Relaxed structures from a DFT study of the reaction Cl* + H* → HCl(g) (recombinative desorption) at the two atoms of one dimer (Ge-Cl and Ge-H) on otherwise H-covered Si(001)-2×1, with its top layer of Ge

They can include metastable forms and reference structures, such as a clean host or a free molecule. Learned potentials proposed many of the starting structures, and made any amorphous part.

A slab (ClGe16H47Si96), relaxed in r2SCAN+rVV10 with the first 64 atoms held:
160
Lattice="15.3748 0 0 0 15.3748 0 0 0 25" pbc="T T F"
H 1.922 0.789 6
H 5.766 0.789 6
H 9.609 0.789 6
H 13.453 0.789 6
H 1.922 3.055 6
H 5.766 3.055 6
H 9.609 3.055 6
H 13.453 3.055 6
H 1.922 4.633 6
H 5.766 4.633 6
H 9.609 4.633 6
H 13.453 4.633 6
H 1.922 6.899 6
H 5.766 6.899 6
H 9.609 6.899 6
H 13.453 6.899 6
H 1.922 8.476 6
H 5.766 8.476 6
H 9.609 8.476 6
H 13.453 8.476 6
H 1.922 10.742 6
H 5.766 10.742 6
H 9.609 10.742 6
H 13.453 10.742 6
H 1.922 12.32 6
H 5.766 12.32 6
H 9.609 12.32 6
H 13.453 12.32 6
H 1.922 14.586 6
H 5.766 14.586 6
H 9.609 14.586 6
H 13.453 14.586 6
Si 1.922 1.922 6.968
Si 5.766 1.922 6.968
Si 9.609 1.922 6.968
Si 13.453 1.922 6.968
Si 1.922 5.766 6.968
Si 5.766 5.766 6.968
Si 9.609 5.766 6.968
Si 13.453 5.766 6.968
Si 1.922 9.609 6.968
Si 5.766 9.609 6.968
Si 9.609 9.609 6.968
Si 13.453 9.609 6.968
Si 1.922 13.453 6.968
Si 5.766 13.453 6.968
Si 9.609 13.453 6.968
Si 13.453 13.453 6.968
Si 0 1.922 8.327
Si 3.844 1.922 8.327
Si 7.687 1.922 8.327
Si 11.531 1.922 8.327
Si 0 5.766 8.327
Si 3.844 5.766 8.327
Si 7.687 5.766 8.327
Si 11.531 5.766 8.327
Si 0 9.609 8.327
Si 3.844 9.609 8.327
Si 7.687 9.609 8.327
Si 11.531 9.609 8.327
Si 0 13.453 8.327
Si 3.844 13.453 8.327
Si 7.687 13.453 8.327
Si 11.531 13.453 8.327
Si 3.873 0 9.685
Si 7.658 0 9.685
Si 11.56 0 9.685
Si 15.346 0 9.684
Si 3.871 3.843 9.682
Si 7.658 3.844 9.684
Si 11.561 3.843 9.684
Si 15.346 3.844 9.684
Si 3.872 7.687 9.683
Si 7.658 7.687 9.684
Si 11.562 7.687 9.684
Si 15.346 7.687 9.684
Si 3.871 11.532 9.682
Si 7.658 11.531 9.684
Si 11.561 11.531 9.684
Si 15.346 11.531 9.684
Si 1.922 0 10.967
Si 9.609 0 10.968
Si 1.922 3.844 10.967
Si 9.61 3.842 10.966
Si 1.922 7.687 10.968
Si 9.61 7.687 10.966
Si 1.922 11.531 10.967
Si 9.61 11.532 10.966
Si 5.766 0 11.119
Si 13.453 0 11.118
Si 5.762 3.84 11.114
Si 13.454 3.843 11.117
Si 5.765 7.687 11.116
Si 13.454 7.687 11.119
Si 5.762 11.534 11.114
Si 13.454 11.532 11.117
Si 1.922 1.922 12.286
Si 9.609 1.922 12.287
Si 1.923 5.765 12.287
Si 9.615 5.766 12.285
Si 1.923 9.609 12.287
Si 9.614 9.609 12.286
Si 1.922 13.453 12.286
Si 9.609 13.453 12.287
Si 5.765 1.922 12.518
Si 13.454 1.922 12.518
Si 5.755 5.762 12.51
Si 13.458 5.764 12.516
Si 5.755 9.612 12.51
Si 13.458 9.611 12.516
Si 5.765 13.453 12.519
Si 13.454 13.453 12.518
Si 7.775 5.738 13.745
Si 7.775 9.637 13.746
Si 0.099 1.922 13.762
Si 3.745 1.922 13.762
Si 7.786 1.923 13.763
Si 11.433 1.922 13.762
Si 0.1 5.766 13.762
Si 3.743 5.766 13.766
Si 11.44 5.761 13.763
Si 0.101 9.609 13.762
Si 3.743 9.608 13.766
Si 11.44 9.613 13.763
Si 0.099 13.452 13.762
Si 3.745 13.452 13.762
Si 7.786 13.452 13.763
Si 11.433 13.453 13.762
Ge 0.677 0 15.037
Ge 3.167 0 15.038
Ge 8.363 0 15.037
Ge 10.854 0 15.038
Ge 0.678 3.843 15.038
Ge 3.168 3.843 15.04
Ge 8.366 3.84 15.048
Ge 10.855 3.843 15.041
Ge 0.681 7.687 15.038
Ge 3.172 7.687 15.045
Ge 8.386 7.687 14.964
Ge 10.881 7.687 15.039
Ge 0.678 11.531 15.038
Ge 3.168 11.531 15.04
Ge 8.366 11.536 15.048
Ge 10.855 11.532 15.041
H 0.11 0 16.464
H 3.734 0 16.464
H 7.798 -0.001 16.464
H 11.42 0 16.464
H 0.109 3.843 16.464
H 3.734 3.843 16.466
H 7.792 3.85 16.469
H 11.423 3.844 16.467
H 0.109 7.687 16.463
H 3.736 7.688 16.47
H 11.392 7.688 16.484
H 0.11 11.53 16.464
H 3.735 11.532 16.466
H 7.792 11.525 16.469
H 11.423 11.531 16.467
Cl 7.525 7.686 16.98

A slab (Ge16H46Si96), relaxed in r2SCAN+rVV10 with the first 64 atoms held:
158
Lattice="15.3748 0 0 0 15.3748 0 0 0 25" pbc="T T F"
H 1.922 0.789 6
H 5.766 0.789 6
H 9.609 0.789 6
H 13.453 0.789 6
H 1.922 3.055 6
H 5.766 3.055 6
H 9.609 3.055 6
H 13.453 3.055 6
H 1.922 4.633 6
H 5.766 4.633 6
H 9.609 4.633 6
H 13.453 4.633 6
H 1.922 6.899 6
H 5.766 6.899 6
H 9.609 6.899 6
H 13.453 6.899 6
H 1.922 8.476 6
H 5.766 8.476 6
H 9.609 8.476 6
H 13.453 8.476 6
H 1.922 10.742 6
H 5.766 10.742 6
H 9.609 10.742 6
H 13.453 10.742 6
H 1.922 12.32 6
H 5.766 12.32 6
H 9.609 12.32 6
H 13.453 12.32 6
H 1.922 14.586 6
H 5.766 14.586 6
H 9.609 14.586 6
H 13.453 14.586 6
Si 1.922 1.922 6.968
Si 5.766 1.922 6.968
Si 9.609 1.922 6.968
Si 13.453 1.922 6.968
Si 1.922 5.766 6.968
Si 5.766 5.766 6.968
Si 9.609 5.766 6.968
Si 13.453 5.766 6.968
Si 1.922 9.609 6.968
Si 5.766 9.609 6.968
Si 9.609 9.609 6.968
Si 13.453 9.609 6.968
Si 1.922 13.453 6.968
Si 5.766 13.453 6.968
Si 9.609 13.453 6.968
Si 13.453 13.453 6.968
Si 0 1.922 8.327
Si 3.844 1.922 8.327
Si 7.687 1.922 8.327
Si 11.531 1.922 8.327
Si 0 5.766 8.327
Si 3.844 5.766 8.327
Si 7.687 5.766 8.327
Si 11.531 5.766 8.327
Si 0 9.609 8.327
Si 3.844 9.609 8.327
Si 7.687 9.609 8.327
Si 11.531 9.609 8.327
Si 0 13.453 8.327
Si 3.844 13.453 8.327
Si 7.687 13.453 8.327
Si 11.531 13.453 8.327
Si 3.875 0 9.685
Si 7.66 0 9.685
Si 11.562 0 9.684
Si 15.348 0 9.682
Si 3.87 3.843 9.683
Si 7.656 3.844 9.682
Si 11.561 3.845 9.686
Si 15.341 3.845 9.686
Si 3.871 7.687 9.683
Si 7.662 7.687 9.683
Si 11.568 7.687 9.684
Si 15.346 7.687 9.683
Si 3.87 11.531 9.683
Si 7.656 11.531 9.682
Si 11.561 11.529 9.686
Si 15.342 11.53 9.686
Si 1.923 0 10.966
Si 9.611 0 10.966
Si 1.919 3.844 10.966
Si 9.605 3.84 10.964
Si 1.922 7.687 10.967
Si 9.614 7.687 10.963
Si 1.919 11.531 10.966
Si 9.604 11.535 10.964
Si 5.769 0 11.12
Si 13.457 0 11.114
Si 5.764 3.839 11.115
Si 13.451 3.85 11.125
Si 5.768 7.687 11.11
Si 13.459 7.687 11.122
Si 5.763 11.535 11.115
Si 13.451 11.525 11.125
Si 1.923 1.922 12.285
Si 9.614 1.921 12.285
Si 1.921 5.765 12.285
Si 9.65 5.768 12.287
Si 1.921 9.609 12.285
Si 9.65 9.607 12.287
Si 1.923 13.453 12.285
Si 9.614 13.454 12.285
Si 5.768 1.923 12.521
Si 13.456 1.921 12.513
Si 5.756 5.767 12.507
Si 13.441 5.772 12.53
Si 5.756 9.607 12.507
Si 13.442 9.603 12.529
Si 5.768 13.452 12.521
Si 13.456 13.454 12.513
Si 7.775 5.726 13.749
Si 7.775 9.649 13.749
Si 0.099 1.922 13.76
Si 3.746 1.922 13.762
Si 7.792 1.922 13.762
Si 11.44 1.926 13.758
Si 0.096 5.767 13.76
Si 3.743 5.765 13.763
Si 11.437 5.851 13.805
Si 11.438 9.524 13.805
Si 0.096 9.607 13.759
Si 3.743 9.61 13.763
Si 11.44 13.448 13.758
Si 0.099 13.453 13.76
Si 3.746 13.453 13.762
Si 7.792 13.452 13.762
Ge 8.75 7.688 14.65
Ge 0.677 0 15.036
Ge 3.167 0 15.037
Ge 8.374 0 15.039
Ge 10.865 0 15.033
Ge 0.675 3.845 15.035
Ge 3.165 3.842 15.038
Ge 8.411 3.833 15.042
Ge 10.9 3.871 15.019
Ge 0.676 7.687 15.038
Ge 3.167 7.687 15.037
Ge 0.675 11.529 15.035
Ge 3.165 11.532 15.038
Ge 8.411 11.542 15.042
Ge 10.901 11.504 15.019
Ge 11.121 7.688 15.393
H 0.111 0 16.463
H 3.735 0 16.464
H 7.806 0 16.466
H 11.428 0 16.461
H 0.112 3.843 16.464
H 3.734 3.845 16.464
H 11.433 3.839 16.459
H 7.82 3.863 16.458
H 0.116 7.687 16.467
H 3.734 7.688 16.464
H 0.111 11.531 16.463
H 3.734 11.531 16.464
H 7.82 11.511 16.458
H 11.433 11.536 16.459

A slab (Ge16H46Si96), relaxed in r2SCAN+rVV10 with the first 64 atoms held:
158
Lattice="15.3748 0 0 0 15.3748 0 0 0 25" pbc="T T F"
H 1.922 0.789 6
H 5.766 0.789 6
H 9.609 0.789 6
H 13.453 0.789 6
H 1.922 3.055 6
H 5.766 3.055 6
H 9.609 3.055 6
H 13.453 3.055 6
H 1.922 4.633 6
H 5.766 4.633 6
H 9.609 4.633 6
H 13.453 4.633 6
H 1.922 6.899 6
H 5.766 6.899 6
H 9.609 6.899 6
H 13.453 6.899 6
H 1.922 8.476 6
H 5.766 8.476 6
H 9.609 8.476 6
H 13.453 8.476 6
H 1.922 10.742 6
H 5.766 10.742 6
H 9.609 10.742 6
H 13.453 10.742 6
H 1.922 12.32 6
H 5.766 12.32 6
H 9.609 12.32 6
H 13.453 12.32 6
H 1.922 14.586 6
H 5.766 14.586 6
H 9.609 14.586 6
H 13.453 14.586 6
Si 1.922 1.922 6.968
Si 5.766 1.922 6.968
Si 9.609 1.922 6.968
Si 13.453 1.922 6.968
Si 1.922 5.766 6.968
Si 5.766 5.766 6.968
Si 9.609 5.766 6.968
Si 13.453 5.766 6.968
Si 1.922 9.609 6.968
Si 5.766 9.609 6.968
Si 9.609 9.609 6.968
Si 13.453 9.609 6.968
Si 1.922 13.453 6.968
Si 5.766 13.453 6.968
Si 9.609 13.453 6.968
Si 13.453 13.453 6.968
Si 0 1.922 8.327
Si 3.844 1.922 8.327
Si 7.687 1.922 8.327
Si 11.531 1.922 8.327
Si 0 5.766 8.327
Si 3.844 5.766 8.327
Si 7.687 5.766 8.327
Si 11.531 5.766 8.327
Si 0 9.609 8.327
Si 3.844 9.609 8.327
Si 7.687 9.609 8.327
Si 11.531 9.609 8.327
Si 0 13.453 8.327
Si 3.844 13.453 8.327
Si 7.687 13.453 8.327
Si 11.531 13.453 8.327
Si 3.871 0 9.682
Si 7.656 0 9.684
Si 11.559 0 9.685
Si 15.343 0 9.685
Si 3.877 3.845 9.686
Si 7.658 3.845 9.686
Si 11.563 3.844 9.682
Si 15.349 3.843 9.683
Si 3.873 7.687 9.683
Si 7.65 7.687 9.684
Si 11.556 7.687 9.683
Si 15.347 7.687 9.683
Si 3.877 11.53 9.686
Si 7.658 11.53 9.686
Si 11.563 11.531 9.682
Si 15.349 11.531 9.683
Si 1.92 0 10.966
Si 9.607 0 10.966
Si 1.924 3.844 10.967
Si 9.614 3.84 10.964
Si 1.922 7.687 10.967
Si 9.604 7.688 10.963
Si 1.924 11.531 10.966
Si 9.614 11.535 10.964
Si 5.762 0 11.114
Si 13.45 0 11.12
Si 5.768 3.85 11.125
Si 13.455 3.839 11.115
Si 5.759 7.687 11.122
Si 13.45 7.687 11.11
Si 5.768 11.525 11.125
Si 13.455 11.535 11.115
Si 1.921 1.922 12.285
Si 9.605 1.921 12.285
Si 1.923 5.766 12.285
Si 9.569 5.768 12.287
Si 1.923 9.609 12.285
Si 9.569 9.607 12.287
Si 1.921 13.453 12.285
Si 9.605 13.454 12.285
Si 5.763 1.921 12.513
Si 13.45 1.923 12.521
Si 5.777 5.772 12.529
Si 13.463 5.767 12.507
Si 5.777 9.603 12.53
Si 13.463 9.607 12.507
Si 5.762 13.454 12.513
Si 13.45 13.452 12.521
Si 11.444 5.725 13.749
Si 11.443 9.649 13.749
Si 0.097 1.922 13.762
Si 3.745 1.922 13.76
Si 7.778 1.926 13.758
Si 11.427 1.922 13.762
Si 0.101 5.765 13.763
Si 3.748 5.768 13.76
Si 7.781 5.851 13.805
Si 7.781 9.524 13.805
Si 0.101 9.61 13.763
Si 3.748 9.607 13.76
Si 7.779 13.448 13.758
Si 0.098 13.453 13.762
Si 3.744 13.453 13.76
Si 11.427 13.452 13.762
Ge 10.468 7.687 14.648
Ge 0.676 0 15.037
Ge 3.167 0 15.036
Ge 8.354 0 15.033
Ge 10.845 0 15.039
Ge 0.678 3.842 15.038
Ge 3.169 3.845 15.035
Ge 10.807 3.832 15.043
Ge 8.318 3.87 15.019
Ge 0.676 7.687 15.037
Ge 3.167 7.687 15.038
Ge 0.678 11.532 15.038
Ge 3.169 11.529 15.035
Ge 8.318 11.504 15.019
Ge 10.807 11.542 15.043
Ge 8.098 7.687 15.393
H 0.108 0 16.464
H 3.732 0 16.463
H 7.79 0 16.461
H 11.413 0 16.465
H 0.109 3.844 16.464
H 3.732 3.843 16.463
H 7.786 3.838 16.459
H 11.398 3.863 16.459
H 0.109 7.687 16.464
H 3.727 7.688 16.467
H 0.109 11.53 16.464
H 3.732 11.532 16.463
H 7.785 11.536 16.459
H 11.399 11.512 16.458
